Relaxed structures: amorphous La79Y21 oxynitride with 38% N

A learned potential made each cell by melting and quenching, and DFT then relaxed it at 0 K.

A cell of the glass, with its volume free (La36N22O36Y10), relaxed in r2SCAN+rVV10:
104
Lattice="12.5204 0 0 0 12.5204 0 0 0 12.5204" pbc="T T T"
La 6.182 4.04 0.027
La 7.321 7.622 0.238
La 2.786 1.68 0.469
La 3.747 6.802 0.477
La 0.708 4.76 0.706
N 5.291 8.94 0.776
O 5.02 2.262 1.125
La 9.88 5.351 1.097
N 1.396 9.455 1.132
N 8.675 9.944 1.253
O 1.082 0.18 1.442
O 11.798 7.045 1.389
N 5.414 5.601 1.689
La 12.059 11.007 1.686
O 6.379 12.189 1.744
O 1.857 3.172 1.964
La 3.124 11.043 1.951
N 8.512 6.957 2.132
O 8.342 3.965 2.2
N 2.292 6.062 2.203
Y 6.379 10.064 2.383
La 8.771 12.032 2.432
O 11.418 3.994 2.47
La 1.026 7.828 2.943
O 3.506 0.72 3.021
Y 9.615 8.717 3.023
N 10.88 0.572 3.122
Y 5.676 1.417 3.116
La 3.599 4.259 3.084
La 0.343 1.968 3.219
La 6.952 5.611 3.36
La 9.451 2.682 3.681
N 11.669 9.806 3.788
O 4.661 10.402 3.798
O 7.803 1.087 3.888
O 5.694 3.487 4.151
N 8.255 10.389 4.208
La 11.147 5.407 4.52
O 9.852 7.557 5.055
La 11.365 11.937 5.116
La 3.244 12.418 5.149
O 5.346 0.735 5.245
O 0.947 0.696 5.337
O 11.851 3.133 5.252
N 0.245 6.709 5.265
O 6.647 7.39 5.27
N 2.9 3.796 5.419
O 9.116 4.235 5.465
La 5.002 9.166 5.687
O 3.001 8.228 5.927
La 7.482 12.375 5.911
La 11.801 8.721 6.008
Y 8.323 8.884 6.029
La 2.323 6.045 6.121
La 4.957 2.878 6.356
Y 1.329 2.667 6.517
O 9.804 0.379 6.705
La 7.677 5.639 6.758
O 6.751 10.361 6.953
O 3.491 10.947 6.987
O 0.054 10.863 7.056
La 10.47 3.031 7.261
N 3.043 1.437 7.6
O 5.834 4.662 7.643
N 9.982 9.38 7.575
O 6.498 1.046 7.831
O 7.657 7.576 8.007
Y 1.543 12.136 7.997
N 0.159 3.506 8.32
O 9.478 5.166 8.329
La 2.649 8.952 8.279
N 2.633 6.402 8.454
La 10.701 11.488 8.525
La 4.622 12.44 8.69
La 9.869 7.534 9.076
La 7.059 9.64 9.136
La 4.936 6.321 9.168
N 4.8 8.752 9.274
N 9.969 2.163 9.433
O 0.095 0.275 9.524
La 7.948 0.975 9.665
La 0.796 5.642 9.712
N 2.374 10.873 9.707
La 3.294 3.293 9.858
O 8.838 11.367 9.925
O 11.997 7.499 9.985
Y 12.191 2.41 10.187
La 9.223 4.133 10.414
O 6.017 11.524 10.547
O 4.436 1.575 10.637
O 8.558 8.494 10.798
N 4.583 5.123 11.132
La 4.299 9.98 11.341
N 1.547 3.067 11.354
La 1.087 11.652 11.378
O 11.211 4.367 11.48
O 7.354 2.003 11.58
Y 9.437 10.246 11.719
O 1.491 6.52 11.802
N 11.605 10.32 11.832
O 8.116 5.478 11.969
Y 0.073 8.203 12.128
Y 5.715 0.499 12.231
N 3.637 11.927 12.502

A cell of the glass, with its volume free (La34N21O33Y9), relaxed in r2SCAN+rVV10:
97
Lattice="12.1535 0 0 0 12.1535 0 0 0 12.1535" pbc="T T T"
O 0.213 4.12 0.244
O 9.043 0.995 0.33
O 4.237 4.23 0.252
N 2.352 7.307 0.361
N 5.997 7.366 0.429
O 11.15 7.249 0.531
N 3.348 10.524 0.469
N 5.543 1.218 0.563
N 8.718 10.28 1.032
La 2.11 2.958 1.21
O 12.034 10.295 1.66
La 10.724 2.495 1.757
Y 3.921 6.067 1.826
Y 5.612 3.046 1.88
Y 4.028 12.101 1.887
Y 8.253 4.817 2.121
La 2.047 9.145 2.148
La 0.106 5.755 2.223
La 10.214 8.772 2.269
La 8.032 0.058 2.384
N 8.615 7.02 2.458
N 0.715 1.794 2.588
N 5.949 5.278 2.731
Y 6.475 7.523 2.721
O 4.021 2.04 3.032
N 2.257 4.954 2.977
N 10.111 0.742 3.249
O 5.616 11.432 3.235
N 10.211 4.281 3.26
N 7.252 2.638 3.419
N 3.853 7.89 3.363
O 2.771 10.933 3.61
La 0.205 12.048 3.597
O 0.487 7.568 3.68
Y 4.516 9.764 4.443
O 9.946 8.915 4.537
La 2.194 2.884 4.604
O 6.589 8.881 4.604
La 9.496 6.458 4.735
La 5.633 1.05 4.772
Y 2.494 6.441 4.798
La 9.093 2.314 4.871
La 6.05 4.446 4.981
O 7.794 0.335 5.177
O 1.291 0.877 5.478
La 8.398 10.304 5.651
N 7.58 5.939 5.857
La 11.852 8.671 5.922
O 4.422 2.844 6.118
O 1.777 4.534 6.102
O 4.347 5.981 6.071
La 6.071 7.621 6.517
O 1.392 7.211 6.564
O 4.173 9.306 6.636
O 7.657 3.076 6.684
O 4.973 12.119 6.739
La 2.537 11.82 6.886
N 10.468 6.802 6.992
O 10.319 10.109 7.153
O 1.093 10.036 7.374
N 7.372 9.316 7.507
La 3.755 4.484 7.741
La 0.166 5.447 7.749
La 8.653 4.985 7.89
La 6.207 1.814 8.011
La 2.625 8.262 8.174
La 5.567 10.539 8.448
La 9.254 8.425 8.569
O 1.474 0.482 8.738
La 11.638 11.218 8.774
O 1.847 4.174 9.058
N 10.539 4.047 9.228
N 5.548 3.627 9.358
O 7.705 0.78 9.476
O 3.919 6.658 9.528
O 3.522 9.946 9.501
O 0.832 6.96 9.631
O 4.886 0.402 9.845
La 0.641 2.367 9.923
N 8.338 6.458 9.873
O 10.958 0.876 10.29
O 10.292 9.619 10.395
La 9.099 2.283 10.484
O 6.44 9.762 10.666
O 0.652 10.696 10.74
Y 2.65 11.656 10.72
La 2.418 5.557 10.901
Y 4.495 2.286 10.975
La 6.442 5.352 10.999
La 10.239 5.467 11.148
La 0.379 8.481 11.318
N 2.382 1.715 11.383
La 6.817 11.933 11.395
La 4.344 8.666 11.493
La 7.977 8.428 11.833
N 8.43 4.255 12.084
La 10.669 11.378 12.117

A cell of the glass, with its volume free (La36N21O36Y9), relaxed in r2SCAN+rVV10:
102
Lattice="12.3637 0 0 0 12.3637 0 0 0 12.3637" pbc="T T T"
N 1.221 0.392 0.147
La 10.024 2.212 0.053
La 6.733 3.859 0.2
N 4.997 5.511 0.157
Y 3.681 1.179 0.314
O 2.468 3.212 0.256
Y 9.485 5.67 0.406
La 11.447 11.464 0.406
La 12.001 8.101 0.527
O 4.979 11.667 0.549
La 2.216 10.751 1.048
La 7.128 0.358 1.13
N 11.744 3.701 1.096
La 6.302 7.352 1.08
N 1.566 6.186 1.286
O 9.43 12.116 1.269
O 5.333 2.331 1.404
O 3.78 8.834 1.542
Y 1.025 2.045 1.72
O 8.33 2.354 1.812
La 3.562 4.616 1.765
N 7.675 5.483 1.913
N 10.627 6.773 2.052
N 0.322 9.84 2.124
N 2.852 0.738 2.642
O 11.997 0.906 2.965
La 12.167 5.271 2.961
La 5.125 10.27 2.966
La 2.369 7.849 3.207
N 6.748 8.555 3.167
La 9.789 0.734 3.357
Y 8.918 6.883 3.441
O 1.786 3.553 3.557
La 7.539 3.757 3.629
O 3.938 6.113 3.636
N 6.669 12.141 3.616
La 4.718 1.267 3.853
La 11.719 9.586 4.215
O 0.438 7.365 4.437
La 1.356 0.807 4.658
Y 5.399 7.436 4.813
N 3.91 9.072 4.769
La 8.124 9.941 4.796
O 8.753 2.116 4.891
O 5.402 3.405 4.934
N 8.996 5.153 4.888
O 10.095 11.401 4.903
O 9.803 8.283 4.991
La 3.176 4.493 5.245
O 0.648 11.096 5.585
O 3.399 0.264 5.72
O 7.023 8.242 6.045
La 7.463 0.71 6.246
La 10.04 3.413 6.381
O 0.014 1.998 6.455
O 4.69 6.139 6.516
La 2.774 10.315 6.542
O 1.744 5.575 6.743
La 12.08 6.984 6.737
O 7.639 10.964 6.814
La 8.561 6.719 6.906
La 11.377 12.168 7.093
La 5.664 4.099 7.328
N 11.525 4.822 7.508
N 3.465 3.325 7.675
Y 1.007 3.593 7.698
O 6.175 1.794 7.808
Y 3.074 6.899 7.829
O 1.429 8.449 7.766
O 9.235 1.207 7.866
O 8.497 4.353 7.949
La 6.366 9.482 7.96
La 4.006 0.808 8.127
N 4.338 10.691 8.326
N 10.239 7.373 8.425
O 10.63 10.666 8.573
O 0.919 11.897 8.702
O 7.153 7.317 8.788
La 7.815 2.662 9.503
La 10.36 5.259 9.451
La 0.278 9.751 9.537
N 3.599 6.195 9.79
La 9.117 11.88 9.815
O 0.948 3.243 9.869
O 5.969 4.121 9.907
N 7.384 10.324 10.05
La 3.55 3.741 10.213
La 8.992 8.444 10.224
Y 5.904 6.399 10.307
Y 1.066 1.009 10.385
N 3.469 1.273 10.41
La 5.145 10.579 10.77
O 11.069 0.583 10.915
O 7.875 1.161 11.329
N 9.037 3.907 11.266
O 5.243 8.326 11.306
O 11.218 6.314 11.421
O 10.76 9.67 11.384
N 1.498 9.296 11.608
O 7.933 6.884 11.662
La 3.082 7.508 11.8
La 0.61 4.71 11.873

A cell of the glass, with its volume free (La34N21O33Y9), relaxed in r2SCAN+rVV10:
97
Lattice="12.1834 0 0 0 12.1834 0 0 0 12.1834" pbc="T T T"
O 7.529 9.032 0.127
La 2.697 9.999 0.099
La 12.03 0.363 0.211
La 0.638 6.831 0.155
O 6.929 1.194 0.731
O 8.417 4.898 0.742
N 4.082 3.881 0.841
N 4.608 11.283 0.792
N 0.231 4.65 0.939
N 2.754 7.754 1.036
O 6.016 6.561 1.089
O 10.26 11.353 1.139
O 10.436 2.183 1.164
N 1.431 1.835 1.51
O 1.14 10.83 1.88
O 12.144 7.877 2.125
La 8.835 0.85 2.206
La 6.57 4.514 2.163
La 10.082 6.368 2.235
O 9.402 8.609 2.267
Y 11.998 3.118 2.475
La 7.044 8.409 2.501
La 5.468 12.095 2.74
La 11.304 9.928 2.924
Y 2.236 0.257 2.999
La 3.095 3.966 2.976
La 2.179 8.182 3.201
O 7.976 6.154 3.329
O 7.36 2.533 3.457
N 6.871 10.582 3.585
O 10.804 4.725 3.842
O 3.838 1.7 3.869
O 3.563 10.69 4.02
N 2.219 6.093 4.153
O 4.992 4.525 4.264
O 5.547 7.62 4.323
N 9.743 0.718 4.376
O 1.074 3.366 4.359
La 9.228 3.239 4.95
N 0.062 9.206 4.922
O 1.319 0.306 4.95
La 5.866 2.527 5.341
La 0.457 5.361 5.268
La 5.291 9.603 5.366
La 7.331 6.439 5.55
La 8.254 11.269 5.512
La 3.995 6.214 5.749
La 1.856 10.292 5.834
La 11.416 0.677 6.045
La 2.362 2.29 6.024
O 3.308 8.498 6.239
N 8.273 8.574 6.228
O 6.682 0.494 6.293
N 7.473 4.085 6.266
La 10.612 8.864 6.611
O 10.545 2.784 6.767
O 2.354 4.714 6.895
N 10.216 11.132 7.083
O 4.295 1.968 7.309
O 5.678 7.105 7.323
O 5.646 10.118 7.619
O 0.919 1.716 7.671
O 11.956 7.507 8.069
O 1.796 10.407 8.154
La 5.707 0.167 8.422
La 7.264 8.448 8.364
La 7.663 4.114 8.635
Y 11.212 2.769 8.842
La 3.848 8.967 8.773
La 1.453 5.915 8.855
La 4.055 3.399 9.18
Y 9.838 11.463 9.214
N 8.266 6.37 9.296
La 1.653 0.327 9.389
Y 0.465 9.299 9.449
Y 10.419 6.758 9.567
O 10.321 9.306 9.678
N 11.765 4.869 9.772
N 9.192 2.989 9.912
N 11.431 0.74 10.012
N 6.018 2.334 10.002
O 4.25 10.996 9.984
N 7.614 11.572 9.992
N 2.005 7.961 10.182
N 2.878 2.019 10.498
O 2.789 5.034 10.546
O 5.444 8.3 10.505
Y 7.863 1.466 10.924
O 0.893 10.776 11.048
Y 6.021 10.38 11.328
La 7.613 6.692 11.566
La 10.301 4.102 11.746
N 10.214 7.016 11.827
La 4.115 6.526 11.893
Y 1.963 3.49 12.01
La 4.653 1.603 12.093
La 9.724 9.388 12.092

A cell of the glass, with its volume free (La36N22O36Y10), relaxed in r2SCAN+rVV10:
104
Lattice="12.3087 0 0 0 12.3087 0 0 0 12.3087" pbc="T T T"
La 7.906 9.402 0.002
N 1.935 3.905 0.063
N 10.427 4.827 0.141
O 0.74 6.726 0.318
O 5.278 1.944 0.427
O 2.481 0.819 0.478
N 0.568 10.062 0.492
O 3.571 10.474 0.457
N 10.137 8.006 0.747
Y 0.066 4.543 1.187
N 11.758 2.238 1.345
La 11.003 12.152 1.308
La 8.67 6.209 1.402
Y 9.535 2.851 1.545
La 6.817 0.608 1.714
La 3.414 2.794 1.704
O 6.822 7.877 1.673
La 2.742 6.427 1.849
Y 1.989 11.416 1.785
La 12.038 8.299 1.94
O 7.875 4.162 2.096
La 4.906 9.622 2.101
O 9.127 0.727 2.272
N 3.907 4.805 3.036
O 0.536 5.761 3.005
N 6.76 10.9 2.976
N 0.234 12.038 3.203
N 3.716 7.868 3.363
La 5.623 6.485 3.537
La 8.283 9.145 3.499
N 3.434 10.98 3.554
La 12.259 1.979 3.746
O 6.516 1.925 3.845
N 8.861 6.514 3.917
N 2.396 2.287 4.002
O 9.93 2.862 3.959
La 7.996 4.033 4.379
O 12.131 8.608 4.416
La 8.456 0.575 4.602
La 1.791 4.799 4.825
O 9.48 10.726 4.839
Y 2.548 0.158 4.941
N 6.647 8.511 4.954
La 4.695 2.871 5.089
La 2.331 8.691 5.142
La 11.757 10.908 5.133
La 10.828 6.619 5.181
La 5.412 10.57 5.189
O 6.062 5.238 5.547
O 11.476 0.973 5.909
O 11.956 4.552 5.921
Y 7.638 6.941 6.101
O 1.554 10.801 6.247
O 7.192 11.619 6.181
O 8.136 2.168 6.371
N 1.781 6.802 6.508
N 4.114 0.42 6.562
O 3.094 4.096 6.617
O 8.956 4.961 6.551
La 10.397 2.916 6.659
N 9.496 7.933 7.034
O 4.195 9.299 7.064
La 8.979 10.251 7.141
O 5.492 2.989 7.339
La 4.021 6.191 7.291
O 11.108 10.781 7.613
La 6.518 0.875 7.748
La 7.223 4.235 7.957
O 6.57 6.737 8.127
La 2.952 11.12 8.13
La 0.34 5.09 8.162
La 0.011 8.635 8.177
La 12.227 0.449 8.487
La 3.514 2.709 8.548
N 11.783 2.968 8.725
La 6.022 9.438 8.849
O 7.598 11.218 8.928
Y 8.937 7.194 9.111
O 8.044 2.186 9.323
N 3.836 5.12 9.365
O 10.504 5.676 9.443
O 2.153 0.9 9.481
N 1.062 10.038 9.546
O 5.225 1.576 9.816
O 0.823 6.789 9.822
O 10.609 8.524 9.915
O 4.241 10.292 9.963
La 9.863 3.659 10.417
N 7.442 4.804 10.448
N 7.275 8.257 10.417
La 8.728 0.162 10.63
N 11.278 0.302 10.638
La 5.802 6.387 10.62
Y 2.344 5.631 10.975
Y 11.512 10.322 10.993
Y 6.605 2.799 11.105
Y 11.278 6.816 11.299
La 2.388 9.115 11.302
La 4.378 0.02 11.396
La 0.848 1.827 11.489
O 3.708 7.012 11.96
O 6.646 11.586 12.004
O 8.397 2.023 12.115
O 9.608 10.893 12.126

A cell of the glass, with its volume free (La36N21O36Y9), relaxed in r2SCAN+rVV10:
102
Lattice="12.3228 0 0 0 12.3228 0 0 0 12.3228" pbc="T T T"
N 7.121 3.967 0.127
O 3.809 5.603 0.117
N 9.041 7.036 0.167
La 0.654 4.413 0.335
La 6.304 6.251 0.424
N 11.46 9.281 0.516
Y 9.043 9.574 0.577
N 9.042 11.887 0.778
Y 4.105 3.409 1.102
O 6.548 9.735 1.153
La 6.646 12.102 1.317
N 11.646 5.899 1.382
O 2.405 7.985 1.59
La 4.111 9.63 2.029
N 5.02 1.571 2.098
O 2.256 3.848 2.148
La 7.062 3.062 2.309
N 10.94 1.706 2.424
La 9.686 6.616 2.427
O 5.483 4.756 2.486
La 0.454 9.082 2.489
La 3.389 6.108 2.754
O 9.245 9.31 2.797
La 0.883 2.069 3.002
La 9.939 11.935 2.967
N 5.099 7.737 3.283
O 8.474 4.673 3.395
O 8.189 1.122 3.611
O 5.496 11.075 3.586
La 7.071 9.311 3.723
O 2.44 10.21 3.679
O 11.465 7.73 3.827
La 4.12 0.549 4.196
O 11.721 10.675 4.169
La 9.916 2.961 4.272
La 6.517 5.994 4.466
La 0.105 5.848 4.642
N 12.194 3.486 4.715
O 2.199 6.688 4.663
N 1.772 1.019 4.91
O 8.686 7.368 4.858
Y 10.191 9.128 4.92
O 8.478 10.635 5.209
Y 1.323 11.184 5.325
O 4.623 4.853 5.362
La 3.951 8.875 5.366
La 7.534 0.466 5.716
O 5.328 1.283 6.004
O 6.171 8.777 5.981
O 8.507 2.495 6.196
Y 0.819 2.435 6.419
O 3.461 10.982 6.44
O 7.159 5.43 6.614
La 2.914 5.468 6.713
O 11.79 6.226 6.883
La 5.95 3.561 7.002
La 9.154 6.348 7.073
O 3.338 7.693 7.228
O 10.022 9.013 7.153
Y 7.721 9.714 7.305
N 0.594 10.183 7.251
N 11.572 1.576 7.645
La 10.972 11.567 7.667
O 8.591 11.925 7.75
La 4.867 0.126 8.131
O 1.58 3.789 8.137
O 7.781 7.732 8.206
La 12.006 8.237 8.191
La 9.355 2.26 8.385
N 4.545 4.893 8.387
La 5.479 7.124 8.478
La 2.612 9.972 8.532
O 6.568 1.821 8.569
O 6.002 10.557 8.553
O 9.396 4.524 8.888
La 11.942 4.877 9.125
O 2.866 12.223 9.434
O 10.606 6.987 9.734
La 0.581 1.42 9.817
O 3.906 8.463 9.827
N 10.977 12.033 9.972
La 3.163 4.493 10.192
O 0.938 9.099 10.167
La 8.35 11.898 10.225
Y 8.471 7.662 10.302
N 6.313 7.219 10.732
O 8.737 2.089 10.764
La 6.22 2.331 10.838
N 0.973 5.917 10.845
N 8.241 9.738 10.765
La 5.728 9.722 10.939
N 11.541 3.295 10.963
N 3.756 2.583 11.339
La 9.215 4.373 11.306
Y 12.246 10.709 11.31
N 5.981 0.002 11.367
La 2.559 7.762 11.516
La 3.28 0.227 11.764
Y 11.389 7.259 11.856
N 0.794 0.381 12.002
O 3.606 10.156 12.17
La 10.69 1.259 12.32
